Relaxed structures from a DFT study of Cu on Si's site at the Si core of the basal 30° Shockley partial in SiC (P63mc)

They can include metastable forms and reference structures, such as a clean host or a free molecule. Learned potentials proposed many of the starting structures, and made any amorphous part.

The defect in the dipole's cell (C448CuSi447, charge -3), relaxed in r2SCAN:
896
Lattice="19.1785 -20.1684 -0.681 18.2296 20.1684 0.7312 0 0 12.3107" pbc="T T T"
Si 11.868 0.264 0.048
Si 17.146 0.311 0.033
Si 20.819 -2.197 0.135
C 15.393 -0.33 0.089
C 17.28 -17.955 0.193
Si 20.833 -17.333 0.193
C 20.889 -15.442 0.247
C 20.896 -5.354 0.243
Si 19.105 -4.728 0.23
C 19.049 -2.834 0.16
C 24.426 -2.807 0.187
Si 15.491 -2.22 0.195
Si 26.206 -2.128 0.198
C 15.556 -15.432 0.284
Si 19.109 -14.811 0.257
C 19.143 -12.913 0.288
C 24.502 -12.927 0.313
Si 15.581 -12.294 0.323
Si 20.923 -12.291 0.29
C 15.594 -10.402 0.324
C 20.933 -10.398 0.302
Si 17.366 -9.774 0.301
Si 22.713 -9.762 0.323
C 17.363 -7.879 0.284
C 22.706 -7.863 0.317
Si 15.582 -7.263 0.298
Si 20.918 -7.243 0.284
C 15.562 -5.375 0.273
Si 13.781 -4.758 0.312
Si 24.472 -4.693 0.279
C 13.741 -2.863 0.277
Si 10.249 -2.32 0.338
C 13.812 -12.902 0.365
C 10.254 -10.383 0.431
C 26.288 -10.404 0.384
Si 12.034 -9.78 0.373
C 12.033 -7.891 0.356
Si 10.252 -7.291 0.417
Si 26.284 -7.207 0.393
C 10.249 -5.413 0.422
C 26.279 -5.302 0.36
Si 28.07 -9.766 0.451
C 28.066 -7.858 0.477
Si 8.479 -4.788 0.496
Si 29.893 -4.692 0.544
C 8.486 -2.906 0.536
C 31.672 -5.355 0.597
C 29.941 -2.806 0.604
Si 8.667 0.247 0.592
C 3.22 -2.845 0.665
Si 4.997 -2.222 0.65
Si 31.75 -2.181 0.686
C 5.074 -0.327 0.748
C 31.881 -0.295 0.831
Si 3.324 0.312 0.776
Si 35.417 0.326 0.833
Si 30.134 0.359 0.897
C 3.428 2.203 0.872
Si 7.05 2.787 0.937
C 8.848 2.114 0.989
C 30.204 2.243 1.021
Si 33.736 2.844 0.952
C 7.09 4.685 0.995
Si 5.302 5.338 0.963
Si 7.111 7.862 1.04
Si 28.461 2.963 1.103
Si 10.698 5.297 1.123
Si 32.007 5.366 1.054
C 10.689 7.211 1.124
C 28.491 4.83 1.161
Si 26.717 5.409 1.231
C 26.709 7.301 1.231
Si 12.472 7.854 1.206
Si 28.495 7.902 1.171
C 12.464 9.752 1.216
Si 24.929 10.397 1.229
C 24.927 12.283 1.225
Si 12.471 12.926 1.248
C 24.965 2.25 1.336
C 12.496 4.683 1.259
C 23.176 4.753 1.326
Si 16.079 5.349 1.329
Si 21.409 5.369 1.345
C 16.051 7.245 1.285
C 21.38 7.265 1.312
Si 17.829 7.874 1.306
Si 23.157 7.891 1.285
C 17.817 9.764 1.293
C 23.148 9.777 1.268
Si 14.249 10.39 1.262
Si 19.598 10.397 1.293
C 14.253 12.289 1.282
C 19.603 12.292 1.3
Si 17.827 12.915 1.308
Si 23.159 12.906 1.271
C 17.852 14.804 1.339
C 23.173 14.792 1.301
Si 16.079 15.441 1.338
Si 21.409 15.43 1.337
Si 25.078 0.358 1.442
C 14.338 2.189 1.424
C 19.7 2.216 1.432
Si 12.524 2.785 1.355
Si 17.919 2.836 1.429
Si 23.22 2.86 1.383
C 17.863 4.726 1.361
C 16.134 17.333 1.399
Si 17.919 17.966 1.416
C 23.337 -0.301 1.531
Si 19.808 0.321 1.537
C 18.006 19.859 1.494
C 18.056 -0.322 1.577
Si 14.453 0.298 1.602
C 19.937 -17.958 1.719
Si 18.166 -17.329 1.736
C 16.392 -2.846 1.733
C 21.725 -2.824 1.697
Si 18.15 -2.21 1.687
Si 23.502 -2.177 1.69
C 12.662 -0.352 1.695
C 18.219 -15.438 1.791
Si 16.441 -14.808 1.819
Si 21.79 -14.816 1.795
C 21.82 -12.916 1.827
Si 18.249 -12.292 1.833
Si 23.605 -12.293 1.849
C 18.261 -10.401 1.839
Si 20.037 -9.768 1.838
C 14.695 -7.88 1.846
C 20.031 -7.872 1.825
Si 18.247 -7.254 1.816
C 18.225 -5.365 1.781
C 23.579 -5.338 1.821
Si 16.441 -4.74 1.793
Si 21.782 -4.716 1.776
C 27.205 -2.723 1.82
Si 12.828 -2.236 1.808
C 16.476 -12.912 1.853
Si 12.922 -12.284 1.911
C 12.927 -10.397 1.905
C 23.61 -10.397 1.868
Si 14.699 -9.776 1.865
Si 25.393 -9.758 1.913
C 25.387 -7.849 1.92
Si 12.912 -7.27 1.883
Si 23.597 -7.228 1.861
C 12.894 -5.379 1.867
Si 11.113 -4.761 1.944
Si 27.19 -4.646 1.905
Si 9.364 -9.777 1.974
C 9.36 -7.895 1.963
Si 7.589 -7.279 2.023
Si 28.964 -7.219 2.034
C 7.597 -5.399 2.046
C 11.066 -2.832 1.951
C 28.974 -5.321 2.051
Si 5.838 -4.752 2.105
Si 7.664 -2.261 2.117
Si 29.054 -2.146 2.142
Si 32.579 -4.717 2.158
C 5.876 -2.856 2.163
C 32.633 -2.825 2.226
Si 2.346 -2.208 2.215
C 7.827 -0.367 2.195
Si 34.428 -2.195 2.264
C 2.422 -0.313 2.292
Si 0.665 0.32 2.314
Si 6.025 0.287 2.277
C 34.525 -0.305 2.362
Si 32.757 0.337 2.393
Si 27.633 0.546 2.352
C 6.127 2.175 2.444
Si 4.343 2.82 2.428
C 29.283 -0.295 2.453
C 32.85 2.222 2.491
Si 31.082 2.857 2.548
C 4.396 4.713 2.486
Si 9.781 2.727 2.62
C 9.791 4.645 2.626
C 31.128 4.751 2.61
Si 8 5.31 2.559
C 8.008 7.221 2.584
C 27.623 2.36 2.715
Si 29.363 5.407 2.684
C 29.378 7.296 2.706
Si 9.792 7.851 2.653
C 9.787 9.754 2.68
Si 11.569 10.394 2.746
Si 25.858 2.906 2.826
C 25.828 4.788 2.8
Si 13.396 5.329 2.8
Si 24.062 5.388 2.846
C 13.374 7.23 2.761
C 24.043 7.28 2.822
Si 15.154 7.866 2.811
Si 20.496 7.881 2.848
Si 25.825 7.894 2.775
C 15.143 9.758 2.807
C 20.484 9.77 2.831
C 25.813 9.778 2.761
Si 16.926 10.394 2.829
Si 22.264 10.399 2.81
C 11.569 12.298 2.772
C 16.931 12.29 2.842
C 22.266 12.29 2.812
Si 15.152 12.918 2.83
Si 20.495 12.913 2.839
C 11.606 2.135 2.897
C 22.34 2.229 2.941
C 15.189 4.713 2.869
C 20.522 4.736 2.897
Si 18.748 5.359 2.893
C 18.718 7.255 2.852
C 15.178 14.807 2.861
C 20.516 14.801 2.87
Si 18.748 15.437 2.887
C 18.796 17.33 2.945
C 26.045 -0.254 3.003
C 17.033 2.206 2.977
Si 15.239 2.823 2.951
Si 20.575 2.846 2.959
C 15.402 -0.334 3.133
C 20.694 -0.312 3.096
Si 17.15 0.31 3.091
Si 22.447 0.337 3.05
C 19.047 -2.834 3.241
Si 20.815 -2.197 3.215
C 17.275 -17.955 3.265
Si 20.837 -17.333 3.269
C 20.891 -15.442 3.324
Si 19.111 -14.81 3.334
C 15.563 -5.376 3.347
C 20.894 -5.355 3.322
Si 19.104 -4.728 3.309
C 13.742 -2.867 3.333
C 24.443 -2.791 3.264
Si 15.492 -2.223 3.26
Si 26.235 -2.109 3.284
Si 11.792 0.254 3.296
C 15.556 -15.433 3.358
C 13.81 -12.903 3.439
C 19.144 -12.913 3.366
C 24.5 -12.924 3.391
Si 15.582 -12.293 3.399
Si 20.924 -12.291 3.367
C 15.593 -10.403 3.398
C 20.933 -10.399 3.379
Si 17.367 -9.774 3.378
Si 22.713 -9.763 3.401
C 12.032 -7.892 3.433
C 17.362 -7.879 3.36
C 22.705 -7.864 3.396
Si 15.581 -7.264 3.376
Si 20.918 -7.244 3.362
C 26.281 -5.301 3.436
Si 13.782 -4.76 3.385
Si 24.478 -4.686 3.356
C 10.255 -10.388 3.505
C 26.288 -10.404 3.462
Si 12.035 -9.781 3.451
Si 28.07 -9.765 3.528
Si 10.251 -7.29 3.486
Si 26.285 -7.206 3.469
C 10.248 -5.415 3.492
C 28.066 -7.857 3.554
Si 8.476 -4.792 3.585
Si 29.892 -4.694 3.626
C 8.474 -2.916 3.646
Si 10.229 -2.318 3.598
C 31.672 -5.353 3.674
C 3.22 -2.844 3.737
C 29.938 -2.807 3.692
Si 4.998 -2.222 3.719
Si 31.747 -2.179 3.773
C 5.084 -0.327 3.791
Si 3.329 0.312 3.833
Si 8.594 0.261 3.841
C 31.87 -0.293 3.928
Si 35.42 0.324 3.912
C 3.432 2.202 3.947
Si 30.104 0.358 3.998
Si 7.036 2.802 4.022
Si 33.735 2.845 4.032
Si 5.298 5.343 4.042
C 8.812 2.138 4.086
C 30.213 2.241 4.103
C 7.082 4.695 4.075
Si 32.012 5.369 4.142
Si 7.11 7.861 4.118
C 10.218 -0.507 4.159
Si 28.469 2.913 4.228
C 28.49 4.799 4.243
Si 10.7 5.297 4.197
C 10.69 7.211 4.2
Si 28.49 7.897 4.25
C 12.502 4.688 4.33
Si 26.718 5.402 4.322
C 26.71 7.292 4.311
Si 12.473 7.853 4.284
C 12.464 9.752 4.294
C 23.148 9.776 4.344
Si 14.249 10.391 4.34
Si 24.929 10.394 4.305
C 24.927 12.282 4.3
Si 12.471 12.926 4.326
Si 23.159 12.906 4.346
C 24.994 2.26 4.401
Si 12.537 2.795 4.426
C 17.86 4.725 4.439
C 23.18 4.753 4.403
Si 16.077 5.347 4.407
Si 21.41 5.369 4.423
C 16.05 7.244 4.362
C 21.383 7.264 4.389
Si 17.828 7.874 4.383
Si 23.16 7.89 4.363
C 17.816 9.764 4.371
Si 19.598 10.397 4.371
C 14.253 12.289 4.36
C 19.602 12.292 4.378
Si 17.827 12.915 4.386
C 17.852 14.804 4.417
C 23.173 14.792 4.374
Si 16.079 15.441 4.416
Si 21.409 15.43 4.412
Si 25.116 0.372 4.507
C 14.355 2.191 4.496
C 19.693 2.215 4.511
Si 17.914 2.834 4.508
Si 23.229 2.861 4.454
C 16.134 17.333 4.476
Si 17.92 17.966 4.494
C 23.356 -0.289 4.592
Si 19.798 0.32 4.618
C 18.006 19.859 4.572
C 18.038 -0.321 4.658
Si 14.537 0.296 4.664
C 19.941 -17.96 4.793
Si 18.169 -17.33 4.811
C 16.381 -2.843 4.812
C 21.731 -2.821 4.772
Si 18.143 -2.209 4.766
Si 23.508 -2.168 4.764
C 12.846 -0.367 4.752
C 18.22 -15.439 4.867
Si 16.441 -14.808 4.899
Si 21.787 -14.812 4.874
C 16.475 -12.911 4.929
C 21.819 -12.914 4.905
Si 18.249 -12.292 4.91
Si 23.604 -12.293 4.928
C 18.261 -10.401 4.916
C 23.61 -10.397 4.947
Si 14.704 -9.781 4.944
Si 20.036 -9.769 4.915
C 14.706 -7.893 4.924
C 20.029 -7.872 4.902
Si 18.245 -7.253 4.894
Si 23.597 -7.228 4.937
C 12.928 -5.418 4.944
C 18.221 -5.364 4.859
C 23.581 -5.336 4.895
Si 16.436 -4.739 4.871
Si 21.784 -4.714 4.853
C 27.197 -2.733 4.901
Si 12.873 -2.263 4.882
Si 12.923 -12.283 4.99
C 12.929 -10.395 4.983
Si 25.393 -9.758 4.991
C 9.363 -7.888 5.039
C 25.388 -7.849 4.998
Si 12.928 -7.29 4.961
Si 11.154 -4.84 5.019
Si 27.188 -4.65 4.984
C 11.167 -3.008 5.021
Si 9.366 -9.774 5.053
Si 7.588 -7.281 5.101
Si 28.964 -7.221 5.112
C 7.589 -5.404 5.125
C 28.972 -5.324 5.13
Si 5.828 -4.758 5.184
Si 32.58 -4.719 5.236
C 5.843 -2.869 5.243
Si 7.601 -2.253 5.199
Si 29.028 -2.139 5.223
C 32.638 -2.829 5.302
Si 2.353 -2.208 5.293
Si 34.431 -2.197 5.342
C 7.615 -0.358 5.296
C 2.441 -0.313 5.368
C 34.533 -0.306 5.438
Si 0.674 0.319 5.391
Si 5.928 0.303 5.368
C 29.177 -0.27 5.505
Si 32.771 0.336 5.469
C 6.103 2.188 5.524
Si 4.333 2.831 5.509
C 32.857 2.222 5.565
Si 31.091 2.86 5.642
C 4.389 4.721 5.564
Si 8.002 5.31 5.636
Si 9.8 2.74 5.687
C 9.796 4.652 5.702
C 31.132 4.754 5.687
C 8.008 7.221 5.662
Si 9.792 7.85 5.73
C 27.601 2.364 5.769
Si 29.367 5.41 5.769
C 13.373 7.228 5.84
C 29.38 7.298 5.773
C 9.787 9.754 5.757
C 25.815 9.779 5.835
Si 11.569 10.394 5.823
C 11.569 12.298 5.849
C 10.244 -0.516 5.901
Si 25.85 2.917 5.919
C 15.187 4.712 5.95
C 25.825 4.795 5.883
Si 13.393 5.325 5.881
Si 24.061 5.391 5.928
C 18.719 7.255 5.928
C 24.042 7.283 5.9
Si 15.154 7.865 5.889
Si 20.497 7.881 5.925
Si 25.826 7.895 5.859
C 15.143 9.757 5.885
C 20.485 9.77 5.908
Si 16.926 10.394 5.907
Si 22.265 10.399 5.888
C 16.931 12.29 5.92
C 22.267 12.292 5.889
Si 15.152 12.917 5.908
Si 20.496 12.914 5.917
C 15.179 14.805 5.939
C 20.518 14.802 5.947
C 11.637 2.154 5.957
C 22.347 2.23 6.011
Si 15.235 2.822 6.033
Si 20.579 2.846 6.032
C 20.524 4.736 5.973
Si 18.749 5.359 5.969
Si 18.749 15.437 5.965
C 18.799 17.331 6.022
C 25.943 -0.287 6.051
Si 22.461 0.339 6.12
Si 27.6 0.549 6.136
C 17.03 2.206 6.06
C 15.393 -0.33 6.244
C 20.703 -0.311 6.169
Si 11.868 0.264 6.203
Si 17.146 0.311 6.189
C 17.284 -17.956 6.338
Si 20.833 -17.333 6.348
C 19.049 -2.834 6.316
C 24.429 -2.801 6.342
Si 15.491 -2.22 6.35
Si 20.819 -2.197 6.291
C 15.558 -15.433 6.434
C 20.889 -15.442 6.402
Si 19.109 -14.811 6.413
C 19.143 -12.913 6.444
Si 20.923 -12.291 6.446
C 17.363 -7.879 6.439
Si 20.918 -7.243 6.439
C 15.562 -5.375 6.427
C 20.896 -5.354 6.399
Si 19.105 -4.728 6.385
Si 24.473 -4.691 6.435
C 13.741 -2.863 6.432
Si 26.21 -2.126 6.357
C 13.812 -12.902 6.514
C 24.502 -12.927 6.469
Si 15.581 -12.293 6.478
C 15.594 -10.402 6.479
C 20.933 -10.398 6.457
C 26.288 -10.404 6.539
Si 12.035 -9.779 6.532
Si 17.367 -9.774 6.457
Si 22.713 -9.762 6.478
C 12.033 -7.89 6.511
C 22.706 -7.862 6.473
Si 15.582 -7.263 6.454
Si 26.284 -7.207 6.548
C 26.279 -5.301 6.515
Si 13.781 -4.758 6.468
Si 10.249 -2.32 6.493
C 10.255 -10.383 6.578
Si 28.07 -9.765 6.606
C 28.066 -7.857 6.632
Si 10.252 -7.291 6.573
C 10.249 -5.413 6.577
Si 8.479 -4.788 6.651
Si 29.893 -4.693 6.7
C 8.486 -2.906 6.691
Si 8.667 0.247 6.747
C 31.672 -5.355 6.751
C 3.22 -2.845 6.821
C 29.941 -2.805 6.76
Si 4.997 -2.223 6.806
Si 31.751 -2.183 6.846
C 5.074 -0.328 6.903
Si 3.324 0.312 6.931
C 31.884 -0.298 6.988
Si 35.421 0.324 6.991
C 3.428 2.203 7.027
Si 30.136 0.354 7.068
C 8.848 2.114 7.145
Si 7.05 2.787 7.093
Si 33.744 2.842 7.111
Si 5.302 5.338 7.119
C 30.212 2.244 7.17
C 7.09 4.685 7.151
Si 32.009 5.366 7.231
Si 7.111 7.862 7.195
Si 28.471 2.964 7.327
C 28.496 4.832 7.314
Si 10.698 5.297 7.278
C 10.689 7.211 7.279
Si 28.496 7.901 7.328
C 12.496 4.683 7.415
Si 26.722 5.409 7.41
C 16.051 7.245 7.44
C 26.711 7.301 7.391
Si 12.472 7.854 7.362
Si 23.158 7.89 7.442
C 12.464 9.752 7.371
C 17.817 9.764 7.448
C 23.148 9.776 7.421
Si 14.249 10.39 7.417
Si 19.598 10.397 7.448
Si 24.929 10.396 7.383
C 14.253 12.289 7.437
C 24.927 12.283 7.377
Si 12.471 12.926 7.403
Si 23.159 12.906 7.425
C 24.977 2.258 7.481
Si 12.524 2.785 7.511
Si 23.227 2.863 7.532
C 17.862 4.726 7.516
C 23.177 4.754 7.48
Si 16.079 5.349 7.484
Si 21.41 5.369 7.5
C 21.38 7.265 7.465
Si 17.829 7.874 7.461
C 19.603 12.292 7.455
Si 17.828 12.915 7.464
C 17.853 14.804 7.494
C 23.173 14.792 7.456
Si 16.079 15.441 7.494
Si 21.409 15.43 7.492
Si 25.084 0.369 7.603
C 14.338 2.189 7.58
C 19.7 2.216 7.587
Si 17.919 2.836 7.585
C 16.134 17.332 7.554
Si 17.92 17.966 7.571
C 18.008 19.858 7.648
C 18.056 -0.322 7.732
C 23.342 -0.297 7.686
Si 19.809 0.321 7.694
Si 18.151 -2.21 7.843
Si 23.505 -2.174 7.848
Si 14.452 0.297 7.757
C 19.935 -17.959 7.873
Si 18.163 -17.33 7.892
C 18.218 -15.439 7.946
C 18.225 -5.365 7.936
Si 16.441 -4.74 7.948
Si 21.783 -4.715 7.932
C 16.392 -2.846 7.889
C 21.727 -2.823 7.852
C 12.662 -0.352 7.851
Si 16.438 -14.811 7.977
Si 21.79 -14.816 7.951
C 16.473 -12.912 8.008
C 21.82 -12.916 7.982
Si 18.247 -12.293 7.988
Si 23.604 -12.293 8.005
C 18.261 -10.401 7.994
C 23.61 -10.397 8.024
Si 14.701 -9.772 8.022
Si 20.037 -9.769 7.993
C 14.697 -7.877 8.002
C 20.031 -7.872 7.98
Si 12.912 -7.271 8.039
Si 18.247 -7.254 7.972
Si 23.597 -7.228 8.017
C 12.894 -5.379 8.023
C 23.58 -5.336 7.975
C 27.206 -2.725 7.974
Si 12.828 -2.236 7.964
Si 12.92 -12.276 8.063
C 12.933 -10.389 8.06
Si 9.367 -9.785 8.133
Si 25.393 -9.758 8.069
C 9.362 -7.899 8.117
C 25.387 -7.849 8.076
Si 11.113 -4.762 8.1
Si 27.191 -4.646 8.061
C 11.066 -2.832 8.107
Si 7.59 -7.282 8.177
Si 28.965 -7.219 8.19
C 7.597 -5.401 8.2
C 28.975 -5.321 8.207
Si 5.838 -4.753 8.261
Si 32.58 -4.72 8.314
C 5.876 -2.856 8.319
Si 7.664 -2.261 8.273
Si 29.056 -2.142 8.304
C 32.636 -2.834 8.379
Si 2.345 -2.208 8.371
Si 34.428 -2.197 8.421
C 7.827 -0.368 8.351
C 2.422 -0.314 8.448
Si 6.025 0.286 8.432
C 34.528 -0.308 8.516
Si 0.665 0.32 8.47
Si 27.644 0.572 8.499
C 29.28 -0.3 8.61
Si 32.758 0.337 8.559
C 6.126 2.174 8.599
C 32.872 2.22 8.628
Si 4.343 2.819 8.584
C 4.395 4.713 8.642
Si 31.085 2.845 8.74
Si 8 5.31 8.714
C 8.008 7.221 8.74
C 27.588 2.336 8.769
Si 9.781 2.727 8.775
C 9.791 4.645 8.781
C 31.131 4.752 8.764
C 29.393 7.317 8.834
Si 9.792 7.851 8.808
C 9.787 9.754 8.835
Si 29.357 5.406 8.872
C 13.374 7.23 8.916
Si 25.818 7.901 8.94
C 25.812 9.785 8.911
Si 11.569 10.394 8.901
C 11.569 12.298 8.927
Si 25.914 2.911 9
C 15.189 4.713 9.024
C 25.827 4.795 8.955
Si 13.396 5.329 8.956
Si 18.749 5.359 9.047
Si 24.071 5.387 9.003
C 18.719 7.255 9.006
C 24.037 7.282 8.976
Si 15.155 7.866 8.967
Si 20.497 7.881 9.003
C 15.143 9.758 8.962
C 20.485 9.77 8.986
Si 16.927 10.394 8.985
Si 22.265 10.398 8.965
C 16.932 12.289 8.998
C 22.267 12.29 8.966
Si 15.152 12.916 8.986
Si 20.496 12.913 8.995
C 15.179 14.804 9.017
C 20.516 14.801 9.025
Si 18.748 15.436 9.043
C 26.057 -0.254 9.148
C 11.606 2.135 9.053
C 17.034 2.206 9.133
C 22.348 2.23 9.091
Si 15.24 2.823 9.107
Si 20.581 2.846 9.112
C 20.524 4.736 9.051
C 18.795 17.329 9.1
Si 17.151 0.31 9.246
Si 22.452 0.338 9.206
C 15.402 -0.334 9.288
C 20.697 -0.311 9.251
C 17.275 -17.956 9.421
Si 20.834 -17.334 9.425
C 19.048 -2.834 9.396
C 24.445 -2.791 9.419
Si 15.492 -2.223 9.415
Si 20.816 -2.196 9.371
Si 26.238 -2.106 9.437
C 15.554 -15.433 9.514
C 20.889 -15.442 9.48
Si 19.109 -14.811 9.49
C 19.142 -12.914 9.522
C 24.5 -12.924 9.546
Si 20.922 -12.291 9.523
C 20.933 -10.399 9.535
Si 17.367 -9.774 9.534
C 17.363 -7.879 9.516
Si 15.583 -7.262 9.531
Si 20.918 -7.244 9.518
C 15.563 -5.374 9.502
C 20.895 -5.354 9.477
Si 13.782 -4.76 9.54
Si 19.105 -4.728 9.464
Si 24.479 -4.685 9.512
C 13.742 -2.867 9.489
Si 11.792 0.254 9.451
C 13.805 -12.898 9.595
Si 15.576 -12.293 9.554
C 15.595 -10.402 9.554
C 26.288 -10.404 9.617
Si 12.032 -9.784 9.606
Si 22.712 -9.763 9.556
C 12.033 -7.892 9.588
C 22.705 -7.864 9.551
Si 10.252 -7.293 9.641
Si 26.285 -7.206 9.625
C 10.247 -5.416 9.648
C 26.281 -5.302 9.591
C 10.256 -10.399 9.66
Si 28.07 -9.765 9.683
C 28.066 -7.857 9.709
Si 8.476 -4.794 9.74
C 31.673 -5.354 9.83
Si 29.892 -4.692 9.783
C 8.474 -2.917 9.802
Si 10.229 -2.319 9.753
C 3.22 -2.844 9.892
C 29.939 -2.808 9.851
Si 4.998 -2.223 9.875
Si 31.753 -2.182 9.928
C 5.084 -0.327 9.947
Si 3.328 0.312 9.989
Si 8.593 0.261 9.996
C 31.875 -0.319 10.08
Si 35.418 0.324 10.068
C 3.43 2.202 10.102
Si 30.103 0.393 10.161
C 8.812 2.138 10.241
C 30.337 2.18 10.237
Si 7.036 2.802 10.178
Si 33.726 2.842 10.191
C 7.082 4.695 10.23
Si 5.298 5.343 10.197
C 10.218 -0.507 10.315
Si 32.003 5.367 10.299
Si 7.11 7.862 10.273
Cu 28.509 2.988 10.411
C 28.484 4.999 10.39
Si 10.7 5.297 10.352
C 10.69 7.211 10.356
Si 12.473 7.853 10.439
Si 28.488 7.86 10.406
C 12.464 9.752 10.449
C 12.502 4.688 10.486
Si 26.741 5.407 10.473
C 16.05 7.244 10.518
C 21.38 7.265 10.544
C 26.68 7.318 10.469
Si 17.829 7.874 10.539
Si 23.159 7.89 10.518
C 17.817 9.764 10.526
C 23.149 9.777 10.499
Si 14.249 10.39 10.495
Si 19.599 10.397 10.526
Si 24.931 10.395 10.461
C 14.253 12.289 10.515
C 19.603 12.291 10.533
C 24.928 12.283 10.455
Si 12.471 12.926 10.481
Si 17.828 12.915 10.542
Si 23.16 12.906 10.501
C 23.173 14.792 10.529
C 24.992 2.26 10.551
Si 12.538 2.795 10.582
Si 23.239 2.862 10.605
C 17.861 4.725 10.594
C 23.179 4.754 10.557
Si 16.078 5.347 10.563
Si 21.412 5.369 10.577
C 17.853 14.803 10.572
Si 16.079 15.44 10.572
Si 21.409 15.43 10.567
C 16.134 17.331 10.632
Si 17.919 17.966 10.65
C 23.361 -0.29 10.745
Si 25.127 0.38 10.657
C 14.355 2.191 10.651
C 19.698 2.215 10.666
Si 17.917 2.834 10.663
C 18.006 19.859 10.728
C 18.039 -0.32 10.813
Si 14.537 0.296 10.819
Si 19.8 0.32 10.772
C 21.731 -2.821 10.927
Si 18.144 -2.209 10.921
Si 23.509 -2.168 10.919
C 12.846 -0.367 10.907
C 19.937 -17.96 10.951
Si 18.163 -17.331 10.969
C 18.218 -15.439 11.024
Si 21.787 -14.812 11.029
Si 18.245 -7.253 11.05
C 18.221 -5.364 11.014
C 23.581 -5.338 11.049
Si 16.436 -4.738 11.027
Si 21.785 -4.714 11.008
C 16.381 -2.842 10.968
Si 12.873 -2.263 11.037
Si 16.437 -14.81 11.052
C 16.472 -12.911 11.085
C 21.818 -12.914 11.06
Si 12.919 -12.276 11.15
Si 18.246 -12.293 11.065
Si 23.604 -12.293 11.083
C 12.934 -10.388 11.138
C 18.26 -10.401 11.072
C 23.61 -10.397 11.102
Si 14.705 -9.778 11.098
Si 20.036 -9.769 11.071
Si 25.393 -9.758 11.146
C 14.708 -7.89 11.079
C 20.03 -7.872 11.058
Si 12.929 -7.291 11.115
Si 23.597 -7.228 11.092
C 12.928 -5.419 11.1
Si 27.188 -4.649 11.139
C 27.197 -2.734 11.055
Si 9.368 -9.781 11.205
C 9.364 -7.89 11.195
C 25.388 -7.849 11.153
Si 11.153 -4.841 11.173
C 11.167 -3.009 11.176
Si 7.589 -7.283 11.257
Si 28.964 -7.221 11.267
C 7.589 -5.405 11.281
C 28.972 -5.325 11.286
Si 5.828 -4.758 11.339
Si 32.581 -4.721 11.393
C 5.843 -2.87 11.398
Si 7.601 -2.253 11.354
Si 2.352 -2.208 11.448
Si 29.026 -2.126 11.379
C 32.64 -2.836 11.461
Si 34.428 -2.194 11.497
C 7.615 -0.358 11.451
C 2.44 -0.313 11.524
Si 0.673 0.319 11.547
Si 5.928 0.302 11.523
C 34.529 -0.305 11.594
Si 32.762 0.348 11.614
C 29.158 -0.265 11.674
C 6.102 2.188 11.68
C 32.86 2.23 11.736
Si 4.332 2.831 11.664
Si 31.045 2.856 11.747
C 4.389 4.721 11.72
Si 9.8 2.74 11.843
C 31.13 4.757 11.842
Si 8.002 5.311 11.791
C 8.008 7.221 11.817
C 9.796 4.652 11.858
Si 29.358 5.412 11.891
Si 9.792 7.85 11.886
C 9.787 9.754 11.912
C 27.526 2.337 12.026
C 25.816 4.801 12.035
Si 13.394 5.325 12.037
C 13.373 7.228 11.995
C 29.391 7.32 11.958
Si 15.154 7.865 12.045
Si 25.817 7.903 12.006
C 15.143 9.757 12.04
C 25.812 9.788 11.997
Si 11.569 10.394 11.979
Si 22.266 10.399 12.043
C 11.569 12.298 12.005
C 22.268 12.292 12.045
C 10.244 -0.516 12.056
C 11.637 2.154 12.112
Si 25.857 2.917 12.064
C 15.187 4.712 12.105
C 20.525 4.736 12.129
Si 18.75 5.359 12.124
Si 24.064 5.393 12.079
C 18.719 7.255 12.084
C 24.035 7.286 12.058
Si 20.497 7.881 12.08
C 20.485 9.77 12.064
Si 16.926 10.393 12.062
C 16.932 12.289 12.075
Si 15.153 12.916 12.064
Si 20.497 12.914 12.072
C 15.18 14.803 12.095
C 20.518 14.802 12.103
Si 18.749 15.437 12.12
C 25.937 -0.299 12.208
C 17.032 2.206 12.215
C 22.353 2.23 12.167
Si 15.236 2.822 12.188
Si 20.583 2.845 12.188
C 18.799 17.331 12.178
C 20.704 -0.312 12.324
Si 22.463 0.338 12.272
Si 27.577 0.571 12.302
